Relaxed structures: I-42d CuInSe2(110) on Fm-3m Li2S(110)

1 cell of CuInSe2(110) on 2 of Li2S(110), with [1-1-1] along [1-1-2]; the film is strained by −2.2% and −2.5% in the plane and +2.3% along its normal. The learned potential PET-MAD placed the film on the substrate, for up to three pairs of terminations. DFT then relaxed up to 6 Å on each side of the interface, with the rest of the substrate held and the rest of the film rigid, and the same atoms of each slab alone.

The interface (11 Cu, 11 In, 36 Li, 18 S and 22 Se atoms), relaxed in r2SCAN+rVV10:
98
Lattice="4.0021 5.6598 0 -4.0021 5.6598 0 0 0 53.76" pbc="T T F"
Li -1.998 4.395 7.342
Li 2.004 4.395 7.342
S -3.998 5.66 7.278
S 0.004 5.66 7.278
Li -1.999 6.924 7.348
Li 2.003 6.924 7.348
Li 0 1.399 9.249
S -2 2.831 9.207
Li 0 7.059 9.249
S -2 8.49 9.207
Li 0 4.262 9.25
Li 0 9.922 9.25
Li -1.999 4.248 11.237
Li 2.003 4.248 11.237
Li -2.001 7.073 11.238
Li 2.001 7.073 11.238
S -4.001 5.66 11.255
S 0.001 5.66 11.255
Li 0 1.415 13.229
S -2.001 2.83 13.229
S 2.001 2.83 13.229
Li 0 4.245 13.229
Li 0 7.075 13.229
Li 0 9.905 13.229
S 0 0 15.23
Li -2.001 4.245 15.23
Li 2.001 4.245 15.23
S 0 5.66 15.23
Li -2.001 7.075 15.23
Li 2.001 7.075 15.23
Li 0 1.415 17.231
S -2.001 2.83 17.231
S 2.001 2.83 17.231
Li 0 4.245 17.231
Li 0 7.075 17.231
Li 0 9.905 17.231
Li -1.999 4.246 19.226
Li 2.001 4.244 19.224
S 0.001 5.662 19.205
Li -2.001 7.071 19.226
Li 2.002 7.071 19.227
S 0 11.317 19.237
Li 0.006 1.442 21.227
S -1.993 2.824 21.221
Li 0.013 4.248 21.181
Li -0.002 7.083 21.21
S -2.005 8.478 21.216
Li -0.01 9.867 21.217
Li 1.915 4.287 23.133
Li -1.922 4.352 23.07
S 0.007 5.697 23.132
S 0.004 11.312 23.217
Li 1.954 7.088 23.335
Li -1.937 7.102 23.371
Cu 0.056 4.603 25.152
Se 1.854 2.995 25.326
Se -1.855 3.064 25.282
In -0.06 10.093 25.465
Se -0.1 5.898 27.207
Cu -1.938 7.415 27.357
In 2.025 7.321 27.479
Se 0.19 0.267 27.55
Se 2.131 3.076 29.345
In 0.017 4.567 29.449
Cu 0.002 10.197 29.479
Se -2.108 3.091 29.626
Se -0.108 0.243 31.436
In -1.988 7.377 31.561
Cu 2.013 7.367 31.562
Se 0.134 5.902 31.689
Se -1.865 3.073 33.527
Cu 0.012 4.539 33.656
In 0.013 10.206 33.655
Se 1.891 3.072 33.781
Se -0.108 5.903 35.623
Cu -1.989 7.367 35.749
In 2.014 7.377 35.748
Se 0.134 0.242 35.876
Se 2.137 3.073 37.715
In 0.013 4.546 37.843
Cu 0.012 10.199 37.843
Se -2.111 3.072 37.968
Se -0.108 0.243 39.81
In -1.988 7.377 39.935
Cu 2.013 7.367 39.936
Se 0.134 5.902 40.063
Se -1.865 3.049 41.9
Cu 0.016 4.524 42.017
In 0.044 10.22 42.022
Se 1.92 3.079 42.177
Se -0.215 5.938 43.945
In 1.943 7.313 44.105
Se 0.168 0.318 44.188
Cu -1.994 7.632 44.345
In 0.169 4.022 45.606
Cu -0.011 9.752 45.556
Se -2.061 2.976 46.324
Se -1.781 8.599 46.504

The strained slab of I-42d CuInSe2(110) alone (11 Cu, 11 In and 22 Se atoms), relaxed in r2SCAN+rVV10:
44
Lattice="4.0021 5.6598 0 -4.0021 5.6598 0 0 0 34.56" pbc="T T F"
Se 1.795 2.938 6.515
Se -1.915 2.988 6.708
In -0.156 9.683 7.409
Cu 0.037 4.089 7.474
Cu -1.984 7.626 8.669
Se -0.143 5.969 8.843
In 2.081 7.316 8.926
Se -3.756 5.934 9.084
Se 2.115 3.07 10.847
In -0.013 4.549 11.012
Cu 0.013 10.186 11.011
Se -2.112 3.045 11.135
Se -0.108 0.238 12.97
In -1.988 7.372 13.095
Cu 2.013 7.362 13.096
Se 0.134 5.897 13.223
Se -1.865 3.068 15.062
Cu 0.013 4.534 15.19
In 0.013 10.2 15.19
Se 1.891 3.067 15.315
Se -0.108 5.898 17.157
Cu -1.989 7.362 17.283
In 2.014 7.372 17.282
Se 0.135 0.237 17.41
Se 2.137 3.068 19.249
In 0.013 4.541 19.377
Cu 0.013 10.194 19.377
Se -2.111 3.067 19.502
Se -0.108 0.238 21.345
In -1.988 7.372 21.469
Cu 2.013 7.362 21.47
Se 0.134 5.897 21.597
Se -1.865 3.044 23.434
Cu 0.016 4.519 23.551
In 0.044 10.214 23.556
Se 1.92 3.074 23.711
Se -0.215 5.933 25.479
In 1.943 7.308 25.64
Se 0.168 0.313 25.723
Cu -1.994 7.627 25.879
In 0.169 4.018 27.14
Cu -0.011 9.747 27.09
Se -2.061 2.971 27.858
Se -1.781 8.594 28.038
